Relaxed structures from a DFT study of interstitial H near the interface of amorphous Al2O3 on amorphous In3GaZn2O8

They can include metastable forms and reference structures, such as a clean host or a free molecule. Learned potentials proposed many of the starting structures, and made any amorphous part.

A periodic cell (Al52Ga10HIn30O158Zn20, charge +1), relaxed in r2SCAN:
271
Lattice="11 0 0 0 11 0 0 0 26.1985" pbc="T T T"
O 0.358 10.13 0.209
In 8.286 3.514 0.312
O 7.524 9.459 0.259
In 2.527 3.746 0.607
O 5.553 7.126 0.621
Zn 6.889 0.215 0.822
Zn 3.568 0.359 0.774
O 9.248 5.189 0.978
Ga 5.716 5.232 1.051
In 3.483 7.454 1.115
In 9.396 9.164 1.093
O 5.948 3.185 1.152
O 1.339 7.78 1.189
O 3.834 5.212 1.426
In 0.089 6.084 1.405
Zn 0.032 2.45 1.585
O 9.164 2.259 1.691
O 3.273 9.693 1.742
O 3.283 2.049 1.92
Zn 1.333 9.753 1.965
O 1.046 3.967 2.28
O 9.419 7.517 2.409
O 5.831 0.114 2.456
O 0.852 0.82 2.573
O 8.839 10.559 2.576
Zn 8.438 5.747 2.651
In 5.31 2.133 2.797
O 6.517 5.622 2.756
O 3.944 7.265 3.196
Zn 4.058 5.175 3.416
Ga 10.318 0.13 3.507
Ga 2.326 1.575 3.474
Zn 8.831 2.772 3.491
O 0.557 6.525 3.614
O 0.22 9.466 3.642
In 4.264 9.491 3.574
O 7.14 1.992 3.937
O 9.415 4.542 3.989
Ga 10.172 7.75 4.106
In 7.258 10.707 4.135
O 4.66 3.528 4.226
O 3.538 0.403 4.294
In 0.625 4.445 4.291
Zn 2.3 7.142 4.3
O 6.12 8.951 4.251
In 6.35 6.9 4.535
O 10.022 1.555 4.59
O 1.763 2.58 4.922
O 2.607 5.302 4.864
O 8.497 7.154 5.013
O 2.905 8.757 5.231
Zn 1.133 9.497 5.397
O 8.863 10.179 5.549
In 6.303 2.902 5.623
O 6.788 5.013 5.665
O 10.834 8.067 5.893
Zn 4.358 0.506 6.037
O 6.394 0.518 5.997
In 8.875 5.093 5.994
In 3.162 3.88 6.19
O 0.033 4.779 6.304
O 5.126 6.936 6.268
In 9.123 1.081 6.414
Zn 1.303 1.523 6.548
O 4.526 2.37 6.635
O 8.124 2.99 6.733
H 10.684 3.239 6.83
In 8.881 8.428 6.834
O 0.96 10.682 6.892
Zn 0.358 6.539 7.071
In 3.875 8.274 7.117
O 10.633 2.355 7.295
Zn 5.844 5.501 7.327
O 9.355 6.429 7.643
O 4.312 10.313 7.598
O 2.132 2.795 7.773
O 1.765 7.751 7.857
O 7.185 8.762 7.979
In 6.477 10.777 7.999
O 4.17 4.704 8.085
Ga 0.908 9.452 8.248
O 8.453 0.61 8.34
In 4.03 2.542 8.723
In 7.795 2.796 8.844
O 10.159 9.133 8.813
O 5.992 1.709 8.914
O 6.846 4.834 8.906
In 0.438 3.029 9.196
O 4.395 8.028 9.222
Zn 8.667 5.588 9.252
O 9.482 3.827 9.705
Zn 2.292 7.495 9.81
O 1.859 9.614 9.825
In 6.584 8.157 9.899
In 4 10.089 9.86
O 3.336 1.059 10.025
O 10.976 1.181 10.063
In 4.831 5.203 10.062
In 9.286 0.044 10.167
O 6.128 10.214 10.169
O 1.915 3.754 10.41
O 8.514 7.185 10.408
Ga 10.167 8.03 10.361
O 0.538 6.875 10.604
Zn 1.579 0.391 10.675
O 4.679 3.246 10.73
Zn 5.987 1.582 10.914
O 8.002 1.644 10.86
O 3.217 6.316 11.056
O 6.022 6.507 11.146
O 9.876 9.51 11.521
Ga 3.061 2.75 11.602
In 9.159 2.965 11.93
In 1.453 5.311 11.861
O 3.738 9.539 12.004
Zn 7.862 6.414 12.15
O 2.082 1.316 12.3
In 4.498 7.481 12.304
O 10.854 3.959 12.391
O 7.905 4.549 12.576
O 5.305 1.234 12.676
O 6.253 8.577 12.679
Zn 5.506 10.346 12.818
O 2.922 4.084 12.868
O 10.012 1.369 13.257
Ga 9.921 8.974 13.307
O 8.701 7.576 13.494
Ga 0.828 1.437 13.599
In 2.458 9.458 13.647
O 0.623 8.379 13.721
O 0.888 5.666 13.986
O 3.402 7.522 14.005
Al 10.947 4.218 14.123
Ga 5.89 2.053 14.195
O 5.678 3.895 14.251
Al 7.513 4.231 14.274
O 7.714 2.414 14.399
Zn 3.849 4.498 14.396
In 7.127 8.507 14.589
O 1.318 10.953 14.569
O 0.909 2.88 14.731
O 6.343 10.462 14.67
O 9.408 9.929 14.826
Al 0.738 7.086 14.935
O 9.416 4.515 14.951
In 9.132 1.075 15.204
O 7.264 5.719 15.341
O 3.054 9.386 15.716
O 10.196 7.252 15.846
O 5.241 1.581 15.917
O 4.043 5.773 15.918
Al 8.965 5.959 15.927
Al 3.631 7.637 15.859
O 5.611 7.691 15.946
O 1.907 6.88 16.206
Al 6.13 0.068 16.29
O 2.992 3.53 16.282
Al 9.759 8.957 16.314
Al 1.81 10.525 16.273
Al 5.764 5.863 16.399
Al 1.206 2.647 16.494
O 8.069 8.481 16.625
O 10.364 2.07 16.683
Al 2.358 5.195 16.701
O 7.812 0.409 16.787
O 2.031 1.147 16.882
Al 4.529 2.876 16.949
O 0.275 9.721 16.944
O 0.624 4.315 17.048
O 5.731 4.185 17.222
Al 9.765 3.572 17.437
O 5.482 9.857 17.398
O 8.874 5.148 17.497
Al 6.528 8.289 17.494
O 8.026 2.881 17.852
O 3.837 7.763 17.861
O 6.615 6.418 17.969
Al 7.259 4.46 18.118
O 2.574 10.263 18.217
Al 7.901 1.222 18.354
O 4.188 2.031 18.44
Al 4.074 9.415 18.354
O 2.528 5.315 18.452
Al 2.52 1.139 18.713
Al 0.817 9.627 18.685
O 1.407 2.582 18.821
Al 2.696 6.975 18.951
Al 1.096 4.382 19.101
O 6.454 0.608 19.184
O 10.171 3.502 19.227
O 1.31 8.005 19.17
O 6.813 8.567 19.25
O 10.137 9.102 19.294
O 9.311 0.888 19.379
O 0.017 5.755 19.488
O 0.773 0.217 19.576
Al 10.869 1.859 19.56
Al 7.199 6.836 19.694
Al 5.046 1.555 19.95
O 7.489 4.757 19.876
Al 10.65 7.451 19.934
Al 9.414 5.055 20.019
O 8.905 6.828 20.063
O 4.514 9.382 20.147
Al 6.363 10.009 20.307
Al 9.458 10.361 20.285
O 3.339 0.892 20.398
O 3.422 6.802 20.544
O 5.878 2.861 20.937
O 1.833 4.323 20.895
O 5.915 6.418 20.869
O 7.952 10.222 21.098
O 0.412 1.92 21.297
Al 6.098 4.667 21.304
Al 4.804 7.788 21.299
O 5.541 0.383 21.408
Al 0.926 0.205 21.482
Al 3.767 10.496 21.497
Al 2.933 5.513 21.633
O 0.141 7.44 21.647
O 2.054 9.843 21.565
O 9.772 4.674 21.722
O 10.389 10.414 21.762
O 6.149 8.795 21.973
Al 1.374 3.106 22.089
O 4.348 4.587 22.196
Al 6.424 1.721 22.262
Al 1.69 8.169 22.408
Al 0.135 5.775 22.572
O 3.615 8.295 22.592
O 8.115 2.177 22.682
Al 7.551 9.527 22.669
O 7.152 4.805 22.815
O 1.913 6.331 22.806
Al 8.716 3.908 22.915
O 2.768 2.403 22.977
O 0.686 4.077 23.327
O 3.949 10.909 23.322
O 0.985 0.434 23.457
Al 4.118 3.414 23.509
O 8.978 8.871 23.491
Al 10.445 9.991 23.456
O 7.023 0.008 23.638
O 5.56 2.385 23.682
Al 2.626 0.878 23.893
O 0.741 8.815 23.885
O 10.07 5.951 23.971
O 5.002 6.418 24.073
Al 8.359 1.266 24.235
Al 6.545 5.729 24.23
Al 4.112 7.871 24.216
Al 5.37 10.754 24.375
Al 9.274 7.38 24.483
O 9.787 0.295 24.582
O 9.284 3.462 24.558
O 7.561 7.074 24.848
O 5.356 9.055 24.83
Al 10.979 4.052 24.922
O 3.982 3.396 25.289
Al 0.48 0.695 25.355
O 2.798 8.04 25.364
O 2.307 0.731 25.578
Al 5.652 2.584 25.597
O 6.559 4.569 25.569
O 7.418 1.76 25.655
Al 1.011 8.449 25.651
O 5.15 0.747 25.837
O 0.378 2.44 25.823
Al 6.531 8.17 25.829
O 10.245 7.837 25.875
O 1.025 5.027 25.988

A periodic cell (Al52Ga10HIn30O158Zn20, charge -1), relaxed in r2SCAN:
271
Lattice="11 0 0 0 11 0 0 0 26.1985" pbc="T T T"
O 7.535 9.457 0.25
O 0.33 10.058 0.211
In 8.221 3.525 0.393
In 2.548 3.725 0.646
O 5.516 7.158 0.603
Zn 6.923 0.222 0.799
Zn 3.583 0.311 0.766
O 9.228 5.192 0.99
Ga 5.715 5.271 1.037
O 5.958 3.175 1.13
In 3.442 7.439 1.101
In 9.379 9.072 1.12
O 1.287 7.71 1.153
O 3.841 5.204 1.407
In 0.105 5.986 1.459
Zn 0.036 2.415 1.645
O 9.164 2.247 1.693
O 3.26 9.65 1.733
O 3.265 2.011 1.888
Zn 1.328 9.714 1.967
O 1.018 3.99 2.287
O 5.83 0.079 2.406
O 9.416 7.482 2.483
O 0.851 0.794 2.574
O 8.866 10.509 2.587
O 6.515 5.627 2.731
Zn 8.44 5.717 2.692
In 5.317 2.085 2.764
O 3.911 7.239 3.155
Zn 4.141 5.172 3.424
Ga 10.334 0.072 3.547
Ga 2.337 1.548 3.481
Zn 8.838 2.703 3.525
O 0.572 6.51 3.636
In 4.296 9.427 3.566
O 0.272 9.434 3.652
O 7.138 1.924 3.915
O 9.421 4.488 3.994
O 6.192 8.871 4.119
O 4.627 3.452 4.161
Ga 10.198 7.72 4.193
In 7.272 10.666 4.163
O 3.516 0.339 4.265
Zn 2.318 7.127 4.322
In 0.637 4.451 4.367
O 10.027 1.511 4.6
In 6.467 6.875 4.627
O 2.66 5.298 4.846
O 1.754 2.602 4.879
O 8.586 7.127 5.162
O 3.029 8.687 5.256
Zn 1.264 9.487 5.381
In 6.253 2.786 5.614
O 6.702 4.899 5.554
O 8.874 10.157 5.589
O 10.917 8.122 5.925
O 6.293 0.425 5.958
In 8.871 4.914 6.014
Zn 4.247 0.429 6.066
In 3.186 3.906 6.198
O 0.011 4.955 6.329
O 5.323 6.997 6.389
In 9.17 1.047 6.484
Zn 1.214 1.621 6.53
O 4.458 2.311 6.602
O 8.08 2.908 6.709
O 1.377 10.704 6.828
In 9.014 8.471 6.998
Zn 0.489 6.619 7.154
In 3.962 8.234 7.218
Zn 5.966 5.431 7.335
H 8.217 5.788 7.44
O 10.642 1.964 7.522
O 2.107 2.918 7.733
O 4.328 10.284 7.655
O 1.902 7.855 7.92
O 4.208 4.724 8.035
In 6.445 10.763 8.023
O 7.305 8.803 8.154
Ga 1.041 9.587 8.23
O 8.34 0.623 8.375
O 10.003 6.987 8.38
In 3.99 2.571 8.704
O 10.27 9.505 8.793
O 5.929 1.725 8.886
In 7.773 2.785 8.857
O 6.786 4.766 9.016
In 0.375 3.069 9.089
Zn 8.667 5.646 9.135
O 4.479 8.071 9.35
O 9.454 3.888 9.663
Zn 2.265 7.57 9.904
O 1.862 9.705 9.885
In 3.974 10.151 9.907
O 3.218 1.109 9.976
In 9.321 0.054 10.126
In 4.853 5.209 10.06
Ga 10.148 7.95 10.081
In 6.616 8.234 10.107
O 6.072 10.313 10.255
O 10.833 1.425 10.432
O 1.818 3.774 10.401
O 8.458 7.157 10.468
Zn 1.471 0.486 10.673
O 4.622 3.247 10.72
O 0.582 7.034 10.806
Zn 5.98 1.604 10.899
O 7.974 1.666 10.857
O 3.219 6.306 11.043
O 6.019 6.434 11.265
O 9.807 9.431 11.432
Ga 2.991 2.783 11.557
In 9.3 2.913 11.81
In 1.419 5.346 11.863
O 3.733 9.535 12.035
Zn 7.911 6.273 12.138
O 2.115 1.317 12.326
In 4.495 7.469 12.294
O 10.843 4.026 12.459
O 6.283 8.62 12.587
O 5.303 1.249 12.677
O 8.013 4.447 12.661
Zn 5.513 10.369 12.754
O 2.888 4.104 12.851
Ga 9.905 8.877 13.19
O 10.03 1.401 13.31
O 8.693 7.484 13.518
Ga 0.849 1.437 13.607
In 2.432 9.438 13.634
O 0.6 8.365 13.763
O 3.403 7.513 13.999
O 0.914 5.639 14.079
Ga 5.878 2.023 14.207
Al 10.958 4.201 14.189
O 5.673 3.87 14.265
Al 7.515 4.153 14.315
Zn 3.849 4.49 14.353
O 7.682 2.365 14.527
In 7.145 8.517 14.525
O 1.316 10.939 14.568
O 9.375 9.869 14.745
O 6.318 10.438 14.657
O 0.941 2.862 14.757
Al 0.74 7.08 14.973
In 9.156 1.029 15.198
O 9.482 4.422 15.175
O 7.286 5.644 15.378
O 3.059 9.374 15.715
Al 3.639 7.628 15.838
O 5.228 1.551 15.935
O 4.04 5.757 15.893
O 10.205 7.23 15.887
O 5.623 7.666 15.904
Al 8.957 5.965 15.987
O 1.924 6.895 16.239
Al 6.136 0.045 16.276
O 2.998 3.516 16.295
Al 9.751 8.946 16.252
Al 1.813 10.513 16.253
Al 5.758 5.839 16.379
Al 1.231 2.627 16.517
O 8.071 8.444 16.598
O 10.394 2.028 16.705
Al 2.369 5.188 16.679
O 7.825 0.359 16.781
O 2.066 1.124 16.875
O 0.261 9.721 16.913
Al 4.526 2.856 16.952
O 0.643 4.315 17.035
O 5.709 4.175 17.232
Al 9.762 3.595 17.304
O 5.482 9.836 17.381
Al 6.526 8.269 17.46
O 8.874 5.182 17.585
O 8.023 2.884 17.778
O 3.855 7.742 17.858
O 6.592 6.413 17.953
Al 7.244 4.446 18.107
O 2.571 10.246 18.219
Al 7.901 1.23 18.314
Al 4.071 9.398 18.33
O 2.533 5.302 18.44
O 4.188 2.029 18.454
Al 2.526 1.128 18.704
Al 0.804 9.624 18.653
O 1.418 2.577 18.783
Al 2.682 6.966 18.927
Al 1.072 4.379 19.047
O 10.179 3.503 19.139
O 1.299 8.007 19.145
O 6.451 0.623 19.151
O 6.8 8.562 19.226
O 10.125 9.107 19.272
O 9.297 0.898 19.356
O 0.019 5.77 19.436
O 0.759 0.216 19.539
Al 10.857 1.865 19.496
Al 7.177 6.83 19.674
O 7.458 4.745 19.863
Al 9.404 5.048 19.903
Al 10.63 7.452 19.894
Al 5.052 1.564 19.961
O 8.889 6.822 20.019
O 4.501 9.38 20.129
Al 6.349 10.017 20.264
Al 9.444 10.37 20.253
O 3.314 0.902 20.402
O 3.388 6.804 20.539
O 1.797 4.325 20.887
O 5.893 6.415 20.855
O 5.881 2.852 20.964
O 7.934 10.228 21.06
O 0.402 1.917 21.249
Al 6.104 4.658 21.3
Al 4.785 7.787 21.287
Al 0.917 0.205 21.44
O 5.535 0.384 21.372
O 2.039 9.836 21.538
Al 3.757 10.501 21.469
O 9.796 4.652 21.602
Al 2.899 5.511 21.624
O 0.109 7.45 21.612
O 10.374 10.424 21.731
O 6.126 8.801 21.964
Al 1.325 3.11 22.072
O 4.321 4.59 22.19
Al 6.474 1.691 22.297
Al 1.657 8.166 22.383
Al 0.061 5.771 22.501
O 3.58 8.278 22.582
Al 7.512 9.587 22.646
O 8.136 2.297 22.683
O 7.142 4.864 22.817
O 1.84 6.31 22.791
O 2.717 2.425 22.995
Al 8.785 4.107 22.956
O 0.585 4.05 23.324
O 3.938 10.922 23.282
O 0.973 0.425 23.424
Al 10.41 10.012 23.427
Al 4.101 3.411 23.499
O 8.933 8.913 23.466
O 6.979 0.087 23.555
O 5.545 2.395 23.675
O 9.766 5.902 23.748
Al 2.606 0.867 23.868
O 0.694 8.807 23.859
O 4.944 6.422 24.076
Al 6.499 5.762 24.224
Al 4.083 7.893 24.212
Al 8.518 1.521 24.259
Al 5.365 10.791 24.337
Al 9.19 7.391 24.414
O 9.796 0.327 24.57
O 9.304 3.363 24.592
O 7.493 7.119 24.83
O 5.327 9.09 24.813
Al 0.038 3.84 24.965
O 3.967 3.384 25.284
O 2.756 8.031 25.345
Al 0.496 0.597 25.372
O 2.316 0.613 25.546
O 7.421 1.781 25.642
Al 5.641 2.57 25.579
O 6.556 4.61 25.569
Al 0.958 8.399 25.628
O 5.147 0.751 25.817
O 10.196 7.778 25.803
Al 6.494 8.21 25.826
O 0.419 2.322 25.868
O 0.993 4.938 25.967

A periodic cell (Al52Ga10HIn30O158Zn20, charge -1), relaxed in r2SCAN:
271
Lattice="11 0 0 0 11 0 0 0 26.1985" pbc="T T T"
O 7.552 9.476 0.23
O 0.338 10.082 0.182
In 8.246 3.505 0.373
In 2.551 3.735 0.629
O 5.548 7.164 0.609
Zn 3.592 0.336 0.745
Zn 6.936 0.246 0.77
O 9.222 5.178 0.958
Ga 5.73 5.267 1.03
O 5.974 3.178 1.133
In 3.468 7.45 1.082
O 1.321 7.741 1.118
In 9.411 9.126 1.074
O 3.855 5.207 1.403
In 0.087 6.034 1.355
Zn 0.049 2.346 1.614
O 9.172 2.216 1.685
O 3.282 9.674 1.719
O 3.3 2.017 1.893
Zn 1.343 9.72 1.949
O 1.033 3.928 2.213
O 5.891 0.102 2.397
O 9.468 7.471 2.354
O 0.876 0.757 2.604
O 8.896 10.506 2.603
O 6.533 5.626 2.729
Zn 8.467 5.712 2.679
In 5.348 2.096 2.785
O 3.963 7.25 3.137
Zn 4.162 5.163 3.416
Ga 2.38 1.512 3.47
Zn 8.881 2.697 3.516
O 0.615 6.477 3.527
In 4.307 9.447 3.548
Ga 10.35 0.03 3.608
O 0.275 9.389 3.616
O 7.176 1.946 3.949
O 9.447 4.488 3.955
Ga 10.23 7.686 4.063
In 7.294 10.701 4.147
O 4.737 3.495 4.192
In 0.665 4.426 4.242
O 6.181 8.935 4.198
O 3.659 0.399 4.252
Zn 2.349 7.098 4.279
In 6.452 6.886 4.549
O 10.078 1.513 4.635
O 2.678 5.259 4.797
O 1.78 2.576 4.853
O 8.561 7.117 4.949
O 2.999 8.712 5.18
Zn 1.212 9.365 5.415
O 8.936 10.185 5.548
In 6.307 2.845 5.649
O 6.872 4.95 5.654
O 10.896 7.985 5.821
O 6.44 0.522 6.042
In 8.98 4.973 6.012
Zn 4.356 0.449 6.07
In 3.082 3.878 6.221
O 0.124 4.758 6.237
O 5.198 6.905 6.222
Zn 1.006 1.641 6.412
In 9.157 1.046 6.508
O 4.456 2.339 6.609
O 1.125 10.73 6.689
O 8.17 2.943 6.761
In 8.987 8.39 6.828
Zn 0.473 6.489 7.044
In 3.887 8.177 7.119
H 10.583 2.087 7.255
Zn 5.874 5.461 7.278
O 9.391 6.389 7.563
O 4.369 10.241 7.598
O 1.989 2.759 7.727
O 1.993 7.43 7.746
O 4.172 4.651 8.034
O 7.281 8.797 7.958
In 6.528 10.789 8.07
Ga 0.792 9.982 8.332
O 8.489 0.661 8.487
O 10.275 8.951 8.614
In 3.966 2.527 8.704
O 5.96 1.738 8.905
In 7.759 2.853 8.895
O 6.83 4.895 8.908
O 0.297 0.547 9.183
In 0.379 2.868 9.187
Zn 8.693 5.652 9.187
O 4.549 7.926 9.193
O 9.525 3.909 9.475
Zn 2.194 7.472 9.672
O 1.944 9.505 9.72
In 3.998 10.039 9.816
In 6.617 8.149 9.852
O 3.342 1.05 10.034
In 4.809 5.282 9.991
O 6.095 10.19 10.195
O 1.896 3.696 10.348
Ga 10.178 8.107 10.268
In 9.46 0.414 10.374
O 8.532 7.221 10.394
O 0.492 6.889 10.58
Zn 1.553 0.467 10.665
O 4.632 3.312 10.707
Zn 5.955 1.736 10.939
O 7.92 1.895 10.941
O 10.703 1.978 11.032
O 3.181 6.352 10.992
O 6.028 6.499 11.186
O 9.971 9.582 11.496
Ga 3.039 2.746 11.591
In 1.427 5.287 11.675
In 9.291 3.125 12.046
O 3.71 9.521 11.971
Zn 7.857 6.439 12.143
O 2.099 1.275 12.329
In 4.481 7.479 12.28
O 5.224 1.258 12.664
O 10.775 4.516 12.695
O 7.922 4.598 12.693
O 6.21 8.608 12.715
Zn 5.479 10.373 12.721
O 2.797 4.105 12.828
Ga 9.957 8.932 13.279
O 9.95 1.481 13.433
O 8.681 7.6 13.48
Ga 0.788 1.401 13.595
In 2.429 9.416 13.601
O 0.618 8.21 13.736
O 3.377 7.526 13.996
Ga 5.82 2.003 14.213
O 5.527 3.868 14.212
Al 7.297 4.213 14.281
Al 0.084 4.266 14.394
Zn 3.695 4.489 14.397
O 7.614 2.458 14.507
O 1.237 10.864 14.516
In 7.15 8.621 14.57
O 6.341 10.574 14.646
O 0.936 2.79 14.777
O 1.269 5.472 14.815
O 9.39 9.904 14.793
Al 0.79 7.121 15.133
In 9.095 1.118 15.279
O 9.571 4.431 15.324
O 7.258 5.639 15.401
O 3.133 9.472 15.655
O 3.987 5.828 15.879
O 10.175 7.25 15.904
Al 3.662 7.709 15.852
O 5.624 7.71 15.9
O 5.188 1.602 15.952
Al 8.938 5.957 16.03
Al 1.817 10.518 16.215
Al 6.105 0.108 16.292
O 2.955 3.563 16.275
Al 9.735 8.974 16.306
Al 5.7 5.885 16.401
O 1.951 7.172 16.432
Al 2.227 5.281 16.541
Al 1.224 2.625 16.57
O 8.046 8.496 16.619
O 7.794 0.406 16.804
O 2.077 1.12 16.842
O 10.379 2.025 16.768
O 0.277 9.726 16.902
Al 4.469 2.916 16.958
O 0.587 4.3 17.096
O 5.67 4.219 17.229
Al 9.759 3.64 17.292
O 5.481 9.885 17.383
Al 6.491 8.3 17.478
O 8.848 5.224 17.646
O 7.992 2.919 17.768
O 3.948 7.79 17.88
O 6.572 6.447 17.956
Al 7.212 4.476 18.11
O 2.576 10.254 18.207
Al 7.884 1.277 18.339
O 2.498 5.338 18.339
Al 4.087 9.443 18.354
O 4.166 2.058 18.452
Al 0.814 9.635 18.642
Al 2.517 1.128 18.691
O 1.41 2.576 18.737
Al 2.68 6.993 18.835
Al 1.078 4.404 19.003
O 10.154 3.514 19.145
O 6.436 0.656 19.163
O 1.308 8.035 19.169
O 6.79 8.594 19.236
O 10.116 9.122 19.235
O 9.285 0.912 19.357
O 0.019 5.789 19.432
O 0.757 0.229 19.516
Al 10.844 1.884 19.467
Al 7.175 6.857 19.675
O 7.431 4.773 19.864
Al 9.397 5.068 19.874
Al 10.631 7.47 19.887
Al 5.033 1.596 19.958
O 8.885 6.847 20.013
O 4.503 9.421 20.139
Al 9.443 10.379 20.237
Al 6.347 10.047 20.28
O 3.305 0.92 20.396
O 3.396 6.818 20.47
O 1.824 4.321 20.831
O 5.898 6.45 20.864
O 5.864 2.884 20.953
O 7.939 10.246 21.061
O 0.412 1.932 21.22
Al 6.099 4.69 21.293
Al 4.775 7.811 21.252
Al 0.923 0.224 21.419
O 5.529 0.419 21.379
O 2.047 9.856 21.53
Al 3.758 10.528 21.471
O 9.784 4.678 21.583
Al 2.903 5.532 21.56
O 0.086 7.482 21.61
O 10.385 10.431 21.708
Al 1.344 3.126 22.033
O 6.115 8.835 21.961
O 4.319 4.626 22.174
Al 6.462 1.732 22.278
Al 1.658 8.177 22.352
Al 0.054 5.784 22.472
O 3.581 8.269 22.559
Al 7.515 9.596 22.642
O 8.131 2.304 22.652
O 1.836 6.318 22.731
O 7.143 4.873 22.809
Al 8.783 4.106 22.93
O 2.734 2.446 22.971
O 0.593 4.059 23.284
O 3.943 10.929 23.283
O 0.985 0.453 23.407
Al 10.412 10.008 23.4
Al 4.103 3.449 23.486
O 8.938 8.911 23.452
O 6.997 0.101 23.558
O 5.548 2.427 23.665
O 9.786 5.902 23.746
O 0.715 8.83 23.837
Al 2.619 0.896 23.854
O 4.956 6.426 24.095
Al 8.501 1.502 24.221
Al 6.511 5.763 24.224
Al 4.104 7.903 24.186
Al 5.377 10.8 24.328
Al 9.206 7.39 24.401
O 9.795 0.325 24.536
O 9.306 3.363 24.559
O 7.512 7.117 24.829
O 5.349 9.096 24.8
Al 0.038 3.852 24.925
Al 0.5 0.614 25.323
O 3.968 3.4 25.275
O 2.783 8.052 25.322
O 2.321 0.642 25.533
O 7.429 1.787 25.622
Al 5.65 2.597 25.569
O 6.556 4.598 25.558
Al 0.99 8.425 25.598
O 5.156 0.769 25.802
O 0.411 2.332 25.834
O 10.231 7.783 25.776
Al 6.514 8.216 25.818
O 0.999 4.954 25.923
